Relaxed structures from a DFT study of Ti on Se's site in free-standing monolayer 2H-MoSe2

They can include metastable forms and reference structures, such as a clean host or a free molecule. Learned potentials proposed many of the starting structures, and made any amorphous part.

A slab (Mo36Se71Ti, charge -2), relaxed in rev-vdW-DF2:
108
Lattice="19.8217 0 0 -9.9108 17.1661 0 0 0 19" pbc="T T F"
Se 3.479 1.821 7.712
Se 16.343 1.821 7.712
Se -1.67 4.849 7.841
Se 1.669 4.847 7.842
Se 6.68 1.876 7.867
Se 9.911 1.884 7.893
Se 13.142 1.876 7.867
Se 4.973 4.773 7.901
Se 8.268 4.776 7.909
Se 11.554 4.776 7.909
Se 14.849 4.773 7.901
Se -3.321 7.643 7.933
Se 0 7.649 7.922
Se 3.321 7.642 7.933
Se 6.613 7.654 7.933
Se 9.911 7.658 7.937
Se 13.209 7.654 7.933
Se -1.656 10.478 7.947
Se 1.656 10.477 7.948
Se 8.265 10.525 7.95
Se 11.557 10.526 7.95
Se -3.296 13.328 7.929
Se 0 13.318 7.931
Se 3.297 13.328 7.929
Se -6.614 13.372 7.933
Se 6.614 13.371 7.933
Se 9.911 13.403 7.949
Se -4.915 16.175 7.893
Se -1.632 16.172 7.901
Se 1.633 16.172 7.901
Se 4.915 16.175 7.893
Se -8.256 16.259 7.888
Se 8.256 16.258 7.887
Se 0 2.057 8.015
Se -4.965 10.504 7.95
Se 4.965 10.503 7.951
Mo 1.982 2.889 9.405
Mo 17.84 2.892 9.404
Mo 3.357 0.026 9.528
Mo 16.465 0.025 9.528
Mo -0.001 0.077 9.542
Mo 5.027 2.804 9.521
Mo 14.795 2.803 9.521
Mo 8.282 2.846 9.567
Mo 11.54 2.846 9.567
Mo -3.304 5.721 9.574
Mo -0.001 5.749 9.572
Mo 3.303 5.72 9.574
Mo 6.619 5.728 9.579
Mo 9.911 5.73 9.586
Mo 13.203 5.729 9.579
Mo -1.653 8.57 9.613
Mo 1.652 8.569 9.613
Mo 4.964 8.592 9.615
Mo 8.259 8.606 9.612
Mo 11.562 8.606 9.611
Mo 14.858 8.592 9.615
Mo -3.302 11.441 9.618
Mo 0 11.427 9.616
Mo 3.303 11.441 9.618
Mo -6.612 11.474 9.62
Mo 6.612 11.473 9.62
Mo 9.911 11.486 9.62
Mo -4.939 14.296 9.595
Mo -1.645 14.285 9.597
Mo 1.645 14.285 9.598
Mo 4.939 14.296 9.595
Mo -8.246 14.371 9.594
Mo 8.245 14.371 9.594
Mo -3.266 17.149 9.562
Mo 0 17.144 9.576
Mo 3.266 17.149 9.562
Ti 0 2.544 10.876
Se 3.37 1.892 11.224
Se 6.639 1.888 11.235
Se 9.911 1.89 11.247
Se 13.183 1.888 11.235
Se 16.453 1.893 11.223
Se -1.624 4.684 11.224
Se 1.623 4.682 11.223
Se 4.971 4.724 11.213
Se 14.851 4.724 11.213
Se 8.262 4.758 11.246
Se 11.56 4.758 11.246
Se -4.94 16.225 11.229
Se 4.941 16.225 11.229
Se -8.267 16.359 11.234
Se 8.267 16.359 11.235
Se -3.312 7.601 11.275
Se 0 7.607 11.282
Se 3.311 7.6 11.275
Se 6.613 7.621 11.273
Se 9.911 7.634 11.27
Se 13.209 7.622 11.273
Se -4.963 10.501 11.288
Se -1.655 10.473 11.288
Se 1.655 10.473 11.288
Se 4.963 10.5 11.288
Se 8.264 10.519 11.288
Se 11.558 10.519 11.288
Se 0 13.339 11.278
Se -6.614 13.402 11.278
Se -3.299 13.353 11.28
Se 3.299 13.353 11.28
Se 6.614 13.402 11.278
Se 9.911 13.433 11.265
Se -1.643 16.201 11.256
Se 1.644 16.201 11.256
